Relaxed structures from a DFT study of these cases:
- an O vacancy with added 2 F near the interface of amorphous HfO2 on amorphous InGa3Zn2O8
- an O vacancy near the interface of amorphous HfO2 on amorphous InGa3Zn2O8

They can include metastable forms and reference structures, such as a clean host or a free molecule. Learned potentials proposed many of the starting structures, and made any amorphous part.

A periodic cell (F2Ga30Hf40In10O159Zn20), relaxed in r2SCAN:
261
Lattice="11 0 0 0 11 0 0 0 25.96" pbc="T T T"
O 6.286 8.448 0.023
Ga 0.9 4.849 0.162
O 0.719 1.347 0.365
Ga 1.842 9.37 0.554
O 4.536 5.744 0.738
O 4.282 10.991 0.689
O 10.315 5.834 0.916
O 0.523 8.098 0.855
O 3.465 8.456 0.912
Zn 4.831 1.875 1.014
In 9.824 2.46 1.1
O 7.768 9.964 1.317
Zn 7.363 0.85 1.731
O 1.86 5.513 1.659
O 7.203 5.857 1.703
Zn 7.111 7.978 1.774
In 9.846 9.798 1.821
O 1.097 10.382 1.946
Ga 1.46 1.294 2.136
O 6.283 2.609 2.148
Zn 5.753 4.565 2.088
Ga 4.531 9.766 2.107
O 3.207 2.036 2.195
Ga 0.538 6.77 2.263
O 9.043 7.757 2.346
O 0.63 3.033 2.378
O 9.398 0.866 2.47
O 8.941 3.733 2.55
Ga 8.914 5.622 2.538
In 3.494 6.764 2.465
Zn 2.66 3.849 2.695
O 5.253 8.071 2.862
O 5.805 0.048 2.978
O 1.739 7.852 3.155
O 4.272 4.902 3.375
O 10.615 5.797 3.547
O 3.381 10.155 3.504
Zn 7.611 2.862 3.64
Zn 4.087 1.002 3.723
Ga 1.536 9.659 3.738
Ga 0.178 4.066 3.885
O 10.331 9.628 3.972
O 1.198 0.756 4.071
O 8.197 6.032 4.303
In 10.101 0.782 4.507
In 9.069 7.945 4.494
Ga 6.758 10.64 4.479
O 1.916 4.279 4.55
Ga 5.455 7.878 4.724
O 7.111 8.874 4.696
O 8.027 0.965 4.939
O 3.485 6.899 4.878
O 10.241 2.961 5.02
O 6.62 3.543 5.097
Ga 3.484 5.048 5.163
O 3.696 1.977 5.27
Ga 7.218 5.178 5.556
O 1.625 9.315 5.596
O 5.897 6.425 5.721
O 5.866 0.217 5.984
In 1.916 1.245 6.019
Ga 2.764 8.021 6.13
Zn 5.073 2.901 6.178
O 4.577 8.683 6.36
O 9.728 7.893 6.46
O 10.807 0.315 6.551
Zn 0.015 9.303 6.683
Ga 7.441 1.101 6.775
Ga 10.424 3.388 6.798
O 4.081 4.529 6.841
Ga 4.74 10.372 7.14
O 1.051 2.66 7.29
O 10.503 5.14 7.277
O 7.909 5.181 7.29
O 3.025 0.01 7.398
Zn 5.641 7.2 7.428
O 6.287 2.303 7.586
O 9.068 2.3 7.558
Ga 9.077 6.62 7.625
O 2.007 7.439 7.701
O 8.285 10.729 7.775
Ga 9.901 0.599 8.197
O 7.378 7.644 8.236
Zn 0.892 5.886 8.254
In 7.663 3.585 8.683
O 0.352 9.819 8.659
O 5.752 10.411 8.662
Ga 4.181 4.66 8.779
O 4.513 6.651 8.896
Ga 7.408 9.408 8.88
Ga 2.167 10.33 8.893
Zn 1.757 2.646 9.002
Zn 5.398 1.567 9.226
O 3.741 2.872 9.162
O 10.153 6.896 9.207
Ga 2.811 7.396 9.445
O 5.981 4.612 9.584
O 2.335 5.472 9.564
O 3.433 9.176 9.571
O 1.911 0.77 9.957
O 9.859 0.984 10.021
Ga 10.669 8.685 10.014
O 7.138 2.032 10.089
O 8.89 9.308 10.146
In 6.268 6.618 10.222
O 8.818 4.147 10.458
O 6.358 8.792 10.515
O 1.298 7.851 10.591
O 1.101 3.153 10.723
Ga 9.505 5.865 10.677
Ga 4.824 9.903 10.69
O 4.748 0.728 10.828
Ga 8.264 0.896 11.004
Zn 0.453 0.423 11.112
O 8.1 6.843 11.214
In 3.201 2.014 11.274
Ga 1.799 4.831 11.351
Zn 7.192 3.456 11.569
O 10.965 5.357 11.628
O 3.468 4.048 11.701
Ga 7.902 8.767 11.723
O 5.055 6.633 11.924
O 0.015 9.588 11.861
In 10.236 3.127 12.006
O 7.588 10.635 12.164
O 4.421 9.398 12.409
O 8.263 2.043 12.516
Ga 1.054 8.039 12.497
Ga 4.668 5.024 12.604
O 10.885 1.256 12.732
O 2.067 6.339 12.794
O 2.636 1.033 13.003
O 6.106 3.951 12.992
Zn 5.61 8.079 13.172
O 1.11 3.68 13.306
O 10.493 7.382 13.397
O 7.529 8.209 13.441
Zn 10.291 10.477 13.438
O 9.491 4.319 13.647
Zn 3.263 10.276 13.571
Hf 0.186 5.495 13.803
Hf 7.243 0.783 14.014
O 1.989 8.65 14.059
Hf 1.342 1.94 14.261
O 4.26 5.194 14.452
Zn 8.821 7.265 14.518
Hf 3.103 6.939 14.687
O 8.791 10.658 14.654
O 5.447 1.862 14.774
O 4.896 7.88 14.961
Hf 5.676 3.874 15.066
O 0.443 10.983 15.114
O 6.118 10.449 15.179
O 10.597 2.394 15.297
O 1.588 5.737 15.283
O 8.062 2.068 15.383
O 7.296 4.969 15.473
O 3.092 10.636 15.481
O 10.047 5.776 15.596
O 2.497 2.685 15.7
Hf 9.164 3.884 15.661
Hf 9.697 0.817 16.068
Hf 4.688 0.581 16.23
Hf 1.439 9.517 16.213
O 7.907 7.542 16.289
Hf 6.183 8.735 16.343
O 2.645 7.761 16.558
O 10.902 8.049 16.675
Hf 0.592 6.127 17.007
O 5.483 3.984 17.074
O 0.145 3.957 17.158
O 10.25 10.348 17.445
Hf 2.065 3.162 17.543
Hf 7.049 5.75 17.481
O 4.849 9.762 17.533
O 6.137 1.169 17.601
O 8.541 4.324 17.605
O 5.478 7.196 17.564
O 3.658 1.629 17.775
Hf 9.173 8.469 17.801
O 7.53 9.689 17.812
O 9.542 1.801 17.877
O 2.203 5.221 17.886
O 2.183 10.01 17.948
Hf 3.678 8.099 18.374
O 1.171 1.619 18.554
Hf 5.359 2.742 18.729
O 8.28 6.843 18.737
Hf 10.03 3.624 18.894
O 10.747 5.796 18.911
F 3.433 3.62 19.149
O 1.732 7.626 19.106
Hf 6.698 0.044 19.241
Hf 10.345 0.424 19.183
F 6.311 4.944 19.248
Hf 2.858 0.414 19.319
O 10.171 8.474 19.565
O 7.157 2.101 19.684
O 3.91 6.435 19.707
Hf 1.83 5.7 19.877
O 4.819 0.955 19.953
O 3.571 9.456 20.028
O 0.863 3.875 20.125
O 8.59 10.799 20.079
O 8.875 4.485 20.333
O 0.98 10.8 20.299
O 10.079 2.041 20.405
Hf 9.476 6.46 20.478
Hf 0.955 8.781 20.601
O 5.239 3.412 20.741
O 6.306 9.822 20.901
O 2.62 1.745 21.04
Hf 7.418 3.31 21.295
Hf 4.729 5.413 21.304
O 0.437 6.767 21.297
Hf 0.755 2.293 21.436
O 8.156 7.736 21.366
O 2.682 5.535 21.743
Hf 4.52 9.096 21.838
Hf 8.228 9.686 21.813
O 6.698 5.074 21.994
O 5.342 7.224 22.046
O 10.374 9.472 21.978
Hf 4.383 2.009 22.072
O 2.399 8.422 22.087
O 4.353 10.981 22.545
O 6.354 2.021 22.624
O 9.193 5.793 22.579
O 8.697 2.847 22.862
O 4.257 3.98 22.945
O 0.578 3.469 23.038
Hf 7.311 6.77 23.008
Hf 1.698 6.775 23.077
O 0.568 0.942 23.175
O 7.161 8.829 23.438
O 8.781 10.782 23.514
Hf 9.762 4.291 23.756
Hf 10.785 10.185 23.781
O 0.446 8.225 23.982
O 4.303 8.929 24.019
O 3.274 1.709 24.052
O 3.164 6.355 24.389
Hf 7.203 2.24 24.477
O 0.363 5.793 24.485
O 5.848 5.992 24.489
Hf 1.36 2.172 24.646
Hf 4.005 10.851 24.592
O 6.145 0.328 24.794
Hf 4.202 4.495 24.846
O 8.425 6.872 24.828
O 1.959 10.312 24.949
O 8.136 4.013 25.014
Hf 7.575 9.958 25.145
O 5.507 3.034 25.443
Hf 10.257 7.361 25.377
Hf 4.668 7.475 25.368
O 10.74 3.475 25.466
O 2.382 3.828 25.473
O 9.706 9.461 25.516
Zn 7.306 5.539 25.798
O 8.317 1.326 25.91

A periodic cell (F2Ga30Hf40In10O159Zn20), relaxed in r2SCAN:
261
Lattice="11 0 0 0 11 0 0 0 25.96" pbc="T T T"
O 6.27 8.43 0.007
Ga 0.892 4.842 0.163
O 0.685 1.327 0.365
Ga 1.839 9.363 0.532
O 4.504 5.736 0.737
O 4.26 10.979 0.651
O 0.529 8.078 0.839
O 10.305 5.818 0.935
O 3.463 8.437 0.874
Zn 4.801 1.854 0.979
In 9.793 2.439 1.093
O 7.739 9.933 1.344
Zn 7.334 0.829 1.744
O 1.842 5.488 1.669
O 7.189 5.848 1.738
Zn 7.092 7.951 1.76
In 9.829 9.786 1.823
O 1.081 10.361 1.94
Ga 1.442 1.276 2.126
O 6.243 2.612 2.124
Zn 5.703 4.568 2.061
Ga 4.514 9.753 2.065
O 3.188 2.022 2.184
Ga 0.528 6.76 2.265
O 9.046 7.742 2.347
O 0.611 3.007 2.385
In 3.485 6.754 2.422
O 9.374 0.852 2.467
O 8.925 3.721 2.545
Ga 8.914 5.613 2.547
Zn 2.65 3.834 2.695
O 5.235 8.062 2.852
O 5.791 0.044 2.969
O 1.738 7.838 3.15
O 4.253 4.895 3.381
O 3.376 10.141 3.479
Zn 7.562 2.884 3.603
O 10.617 5.781 3.558
Zn 4.074 0.99 3.701
Ga 1.538 9.644 3.731
Ga 0.18 4.051 3.884
O 10.317 9.622 3.981
O 1.192 0.735 4.071
O 8.211 6.023 4.32
In 10.096 0.78 4.499
In 9.053 7.946 4.495
Ga 6.747 10.624 4.466
O 1.913 4.246 4.568
Ga 5.428 7.859 4.709
O 7.089 8.859 4.699
O 8.028 0.937 4.941
O 3.474 6.888 4.891
O 10.244 2.952 5.027
O 6.623 3.533 5.101
Ga 3.476 5.039 5.163
O 3.701 1.947 5.268
Ga 7.214 5.173 5.554
O 1.622 9.301 5.597
O 5.894 6.418 5.718
O 5.868 0.211 5.978
In 1.913 1.235 6.014
Ga 2.754 8.006 6.142
Zn 5.07 2.888 6.164
O 4.57 8.671 6.36
O 9.721 7.897 6.467
O 10.809 0.316 6.56
Zn 0.009 9.31 6.678
Ga 7.447 1.085 6.761
Ga 10.442 3.387 6.797
O 4.083 4.512 6.847
Ga 4.737 10.361 7.121
O 1.064 2.654 7.296
O 10.517 5.134 7.303
O 7.914 5.186 7.289
O 3.028 0.003 7.402
Zn 5.651 7.211 7.418
O 6.304 2.302 7.571
O 9.086 2.304 7.566
Ga 9.101 6.608 7.625
O 2.019 7.425 7.727
O 8.296 10.737 7.797
Ga 9.911 0.613 8.209
Zn 0.911 5.872 8.284
O 7.381 7.635 8.264
O 5.758 10.392 8.639
In 7.683 3.587 8.667
O 0.369 9.817 8.668
Ga 4.202 4.653 8.782
O 4.534 6.636 8.893
Ga 7.427 9.41 8.886
Ga 2.181 10.321 8.899
Zn 1.761 2.644 9.008
Zn 5.442 1.517 9.178
O 3.761 2.86 9.162
O 10.171 6.899 9.216
Ga 2.833 7.378 9.467
O 6.008 4.603 9.619
O 2.352 5.459 9.605
O 3.444 9.164 9.59
O 1.935 0.766 9.965
O 9.877 1 10.041
Ga 10.694 8.688 10.022
O 7.157 2.031 10.073
In 6.299 6.636 10.21
O 8.919 9.31 10.16
O 8.832 4.165 10.448
O 6.399 8.828 10.527
O 1.309 7.839 10.612
O 1.104 3.135 10.735
Ga 9.523 5.882 10.682
Ga 4.837 9.891 10.697
O 4.826 0.717 10.808
Ga 8.275 0.921 11.021
Zn 0.468 0.443 11.128
In 3.284 1.999 11.218
O 8.117 6.851 11.238
Ga 1.814 4.788 11.403
Zn 7.12 3.481 11.509
O 3.512 4.029 11.711
O 10.959 5.329 11.662
Ga 7.931 8.783 11.738
O 5.029 6.704 11.873
O 0.06 9.611 11.873
In 10.205 3.161 11.977
O 7.693 10.66 12.229
O 4.466 9.405 12.417
O 8.235 2.113 12.503
Ga 1.088 8.039 12.511
Ga 4.654 5.104 12.575
O 10.863 1.301 12.764
O 2.083 6.337 12.84
O 2.715 0.931 12.909
O 6.19 4.171 12.968
Zn 5.629 8.075 13.194
O 1.232 3.707 13.292
O 10.52 7.386 13.394
Zn 10.295 10.428 13.446
O 7.545 8.233 13.456
Zn 3.358 10.218 13.657
O 9.649 4.218 13.772
Hf 0.228 5.514 13.834
Hf 7.334 0.843 14.064
Hf 1.434 1.901 14.075
O 2.016 8.641 14.093
O 4.292 5.291 14.439
Zn 8.799 7.274 14.548
O 5.605 2.077 14.712
O 8.86 10.703 14.721
Hf 3.116 6.986 14.785
Hf 5.777 4.07 15.03
O 4.878 7.996 14.983
O 0.55 10.958 14.998
O 6.038 10.659 15.223
O 8.318 2.155 15.334
O 1.61 5.659 15.355
O 2.851 2.349 15.523
O 7.406 5.124 15.478
O 0.12 2.416 15.621
O 10.041 5.911 15.601
O 3.232 10.56 15.563
Hf 9.189 4.001 15.791
Hf 9.878 0.889 16.062
Hf 4.53 0.986 16.104
Hf 1.44 9.539 16.229
O 7.825 7.67 16.3
Hf 6.132 8.936 16.403
O 2.611 7.751 16.629
O 10.917 8.083 16.677
Hf 1.723 3.039 17.119
O 5.532 4.167 17.057
Hf 0.59 6.177 17.051
O 10.853 4.113 17.176
O 10.354 10.403 17.326
O 5.941 1.325 17.541
Hf 7.022 5.923 17.513
O 5.43 7.313 17.54
O 8.384 4.353 17.686
Hf 9.181 8.565 17.748
O 7.587 9.85 17.739
O 9.445 1.751 17.875
O 3.524 2.084 17.919
O 2.038 4.91 17.907
O 4.967 9.889 17.857
O 2.157 10.124 17.946
O 1.043 1.704 18.413
Hf 3.721 8.298 18.502
Hf 5.328 2.909 18.706
O 8.335 6.973 18.744
Hf 9.877 3.547 18.938
O 10.711 5.893 18.947
Hf 6.513 0.062 19.186
Hf 10.187 0.28 19.215
O 1.84 7.515 19.16
Hf 2.738 0.603 19.323
F 6.199 5.209 19.309
O 10.282 8.929 19.423
O 7.086 2.154 19.604
F 3.666 4.832 19.577
O 4.722 1.028 19.933
Hf 1.663 5.555 19.909
O 4.398 7.399 20.15
O 3.2 9.678 20.118
O 8.405 10.827 20.091
O 0.595 3.885 20.267
O 8.775 4.48 20.343
O 0.895 0.01 20.356
O 9.956 1.96 20.389
Hf 9.434 6.406 20.545
Hf 1.06 8.88 20.557
O 5.227 3.427 20.721
O 6.199 9.811 20.88
O 2.54 1.968 20.962
Hf 7.335 3.273 21.306
Hf 4.755 5.518 21.265
O 0.363 6.865 21.273
O 8.143 7.727 21.365
Hf 0.619 2.171 21.465
O 2.675 5.736 21.668
Hf 4.439 8.967 21.752
Hf 8.154 9.688 21.809
O 10.328 9.522 21.939
Hf 4.314 2.005 22.032
O 6.68 5.072 21.986
O 2.317 8.481 22.159
O 5.335 7.177 22.382
O 4.233 10.968 22.462
O 6.281 2.009 22.613
O 9.187 5.754 22.581
O 8.637 2.835 22.871
O 4.204 4.042 22.885
O 0.507 3.408 23.059
Hf 7.29 6.749 23.066
Hf 1.638 6.808 23.079
O 0.537 0.911 23.185
O 7.225 8.797 23.479
O 8.731 10.805 23.508
Hf 9.729 4.262 23.789
Hf 10.718 10.166 23.764
O 3.239 1.734 23.998
O 0.354 8.214 23.971
O 4.287 8.939 23.986
O 3.118 6.352 24.382
Hf 7.171 2.189 24.464
O 0.333 5.78 24.491
Hf 3.974 10.842 24.512
Hf 1.337 2.165 24.65
O 5.86 5.898 24.563
O 6.101 0.304 24.745
Hf 4.181 4.474 24.799
O 8.414 6.761 24.859
O 1.934 10.307 24.93
O 8.135 3.923 25.074
Hf 7.546 9.963 25.17
Hf 4.664 7.456 25.296
O 5.471 2.998 25.402
Hf 10.221 7.344 25.399
O 10.728 3.466 25.489
O 2.362 3.813 25.47
O 9.656 9.436 25.522
O 8.265 1.256 25.914
Zn 7.294 5.443 25.851

A periodic cell (F2Ga30Hf40In10O159Zn20), relaxed in r2SCAN:
261
Lattice="11 0 0 0 11 0 0 0 25.96" pbc="T T T"
O 6.302 8.349 0.001
Ga 0.831 4.84 0.223
O 0.61 1.327 0.373
Ga 1.809 9.333 0.551
O 4.506 5.726 0.71
O 4.269 10.984 0.67
O 0.562 8.002 0.8
O 3.457 8.441 0.904
Zn 4.757 1.881 1.008
O 10.243 5.818 0.975
In 9.716 2.431 1.099
O 7.657 9.96 1.336
Zn 7.259 0.852 1.723
O 1.819 5.501 1.697
O 7.168 5.856 1.711
Zn 7.071 7.962 1.799
In 9.761 9.827 1.834
O 1.02 10.348 1.925
Ga 1.388 1.285 2.123
Zn 5.728 4.557 2.12
Ga 4.493 9.762 2.095
O 3.142 2.019 2.184
O 6.214 2.604 2.154
Ga 0.497 6.771 2.285
O 9.039 7.79 2.314
O 0.577 3.031 2.38
O 9.324 0.858 2.481
Ga 8.885 5.587 2.529
In 3.458 6.763 2.455
O 8.875 3.706 2.562
Zn 2.626 3.833 2.704
O 5.225 8.069 2.857
O 5.75 0.05 2.993
O 1.699 7.853 3.162
O 4.236 4.903 3.366
O 3.327 10.153 3.47
O 10.577 5.792 3.574
Zn 4.035 0.994 3.713
Zn 7.559 2.826 3.652
Ga 1.486 9.659 3.73
Ga 0.168 4.065 3.893
O 10.302 9.638 3.981
O 1.167 0.748 4.055
O 8.155 6.056 4.27
In 10.083 0.793 4.513
In 9.066 7.942 4.483
Ga 6.743 10.642 4.467
O 1.901 4.273 4.562
Ga 5.448 7.874 4.71
O 7.106 8.877 4.673
O 8.012 0.979 4.929
O 3.47 6.903 4.868
O 10.236 2.96 5.029
O 6.573 3.566 5.078
Ga 3.469 5.055 5.164
O 3.673 1.95 5.277
Ga 7.211 5.184 5.54
O 1.625 9.331 5.593
O 5.891 6.428 5.715
O 5.874 0.229 5.976
In 1.904 1.198 6.029
Ga 2.766 8.034 6.123
Zn 5.05 2.891 6.176
O 4.585 8.688 6.335
O 9.745 7.894 6.445
O 10.819 0.309 6.547
Zn 0.03 9.299 6.704
Ga 7.454 1.093 6.771
Ga 10.455 3.393 6.801
O 4.074 4.526 6.833
Ga 4.757 10.368 7.125
O 1.056 2.625 7.308
O 10.554 5.147 7.265
O 7.952 5.183 7.252
Zn 5.665 7.227 7.412
O 3.046 10.99 7.408
O 6.316 2.32 7.558
O 9.094 2.306 7.554
Ga 9.134 6.605 7.609
O 2.049 7.45 7.71
O 8.33 10.741 7.772
Ga 9.939 0.63 8.197
O 7.416 7.639 8.229
Zn 0.942 5.887 8.26
O 5.803 10.402 8.615
In 7.695 3.6 8.656
O 0.422 9.811 8.662
Ga 4.202 4.652 8.777
O 4.555 6.647 8.872
Ga 7.47 9.414 8.864
Ga 2.226 10.32 8.925
Zn 1.789 2.64 9.012
O 3.782 2.841 9.109
Zn 5.461 1.531 9.171
O 10.221 6.896 9.191
Ga 2.871 7.385 9.453
O 6.017 4.62 9.574
O 2.372 5.461 9.568
O 3.495 9.17 9.613
O 1.966 0.771 9.978
O 9.933 0.995 10.022
O 7.196 2.022 10.05
Ga 10.751 8.683 10.019
O 8.98 9.31 10.131
In 6.347 6.651 10.168
O 8.882 4.161 10.403
O 6.462 8.843 10.49
O 1.363 7.837 10.601
O 1.105 3.145 10.727
Ga 9.57 5.87 10.657
Ga 4.901 9.889 10.711
O 4.85 0.714 10.787
Ga 8.333 0.919 10.992
Zn 0.506 0.438 11.147
In 3.316 1.987 11.227
O 8.165 6.853 11.183
Ga 1.833 4.797 11.389
Zn 7.207 3.452 11.502
O 3.547 4.035 11.563
O 10.99 5.349 11.671
Ga 7.989 8.78 11.702
O 5.062 6.767 11.812
O 0.13 9.602 11.877
In 10.263 3.155 11.983
O 7.745 10.657 12.192
Ga 4.72 5.106 12.39
O 8.339 2.111 12.464
Ga 1.182 8.046 12.514
O 4.619 9.448 12.458
O 10.913 1.272 12.792
O 2.121 6.338 12.816
O 2.74 0.937 12.928
O 6.253 4.232 12.867
Zn 5.721 8.058 13.227
O 1.297 3.72 13.289
O 10.619 7.429 13.427
O 7.636 8.216 13.41
Zn 10.372 10.381 13.479
Zn 3.505 10.274 13.675
O 9.733 4.224 13.768
Hf 0.291 5.541 13.855
Hf 7.395 0.804 14.024
Hf 1.456 1.927 14.096
O 2.182 8.61 14.088
O 4.215 5.192 14.169
O 5.689 2.019 14.399
Zn 8.908 7.35 14.557
Hf 3.259 6.891 14.747
O 8.923 10.63 14.727
Hf 5.748 4.07 14.926
O 4.97 7.977 15.022
O 0.57 10.882 15.097
O 8.386 2.08 15.315
O 6.151 10.696 15.299
O 7.465 4.938 15.441
O 1.694 5.687 15.38
O 2.82 2.355 15.542
O 0.113 2.357 15.633
O 10.11 5.933 15.608
O 3.367 10.633 15.575
Hf 9.288 3.938 15.764
Hf 4.703 1.17 16.031
Hf 9.882 0.825 16.089
Hf 1.681 9.517 16.139
F 5.248 5.598 16.32
O 7.834 7.69 16.256
Hf 6.102 8.988 16.523
O 5.182 3.177 16.65
O 2.754 7.687 16.654
O 0.004 8.146 16.692
O 0.011 4.158 17.111
Hf 0.71 6.248 17.069
Hf 1.782 3 17.182
Hf 7.086 5.949 17.349
O 10.114 10.426 17.534
O 5.952 1.074 17.65
O 8.512 4.434 17.607
O 5.592 7.418 17.826
Hf 9.194 8.536 17.753
O 9.452 1.895 17.86
O 7.526 9.74 17.868
O 2.115 10.108 17.933
O 3.422 1.898 17.996
O 2.211 4.827 18.049
O 4.896 9.773 18.027
O 0.949 1.738 18.526
Hf 3.729 8.074 18.506
Hf 5.264 2.746 18.678
F 6.096 4.714 18.74
O 8.306 6.919 18.681
Hf 9.989 3.701 18.883
O 10.76 5.817 18.911
O 1.673 7.533 19.031
Hf 10.086 0.493 19.245
Hf 2.664 0.498 19.334
Hf 6.424 10.921 19.266
O 10.15 8.5 19.545
O 6.93 2.13 19.771
O 3.829 6.407 19.77
Hf 1.746 5.638 19.918
O 4.641 0.962 20.025
O 3.237 9.44 20.144
O 8.379 10.816 20.141
O 8.749 4.571 20.196
O 0.767 10.851 20.244
O 0.665 3.925 20.302
O 4.465 3.547 20.427
Hf 9.447 6.518 20.426
O 9.798 2.14 20.482
Hf 0.967 8.804 20.537
O 6.141 9.762 20.999
O 2.378 1.756 21.087
Hf 7.622 3.238 21.291
O 0.374 6.837 21.289
O 8.055 7.706 21.315
Hf 4.582 5.372 21.387
Hf 0.531 2.327 21.531
O 6.59 4.942 21.811
O 2.534 5.527 21.803
Hf 8.126 9.644 21.832
Hf 4.352 9.084 21.901
Hf 4.232 2.036 21.962
O 10.271 9.489 21.964
O 5.268 7.219 22.084
O 2.269 8.437 22.192
O 9.099 5.671 22.429
O 4.187 0.006 22.528
O 6.227 2.161 22.518
Hf 7.237 6.669 22.915
O 8.676 2.822 22.978
O 4.186 3.965 22.95
O 0.434 3.493 23.134
Hf 1.569 6.775 23.109
O 0.432 0.94 23.22
O 7.252 8.679 23.519
O 8.668 10.774 23.524
Hf 10.661 10.166 23.772
Hf 9.608 4.41 23.91
O 0.267 8.2 23.988
O 4.28 8.959 24.035
O 3.138 1.733 24.053
Hf 7.097 2.188 24.423
O 5.79 5.937 24.436
O 3.096 6.364 24.388
O 0.284 5.793 24.547
Hf 3.896 10.896 24.574
O 6.054 0.301 24.687
Hf 1.238 2.196 24.661
O 8.492 6.485 24.701
Hf 4.11 4.466 24.858
O 1.9 10.274 24.951
O 7.997 3.908 25.106
Hf 7.48 9.955 25.168
Hf 4.635 7.454 25.329
O 5.4 2.986 25.419
Hf 10.151 7.358 25.432
O 10.643 3.495 25.536
O 2.296 3.827 25.509
O 9.587 9.414 25.549
Zn 7.163 5.483 25.812
O 8.194 1.258 25.899
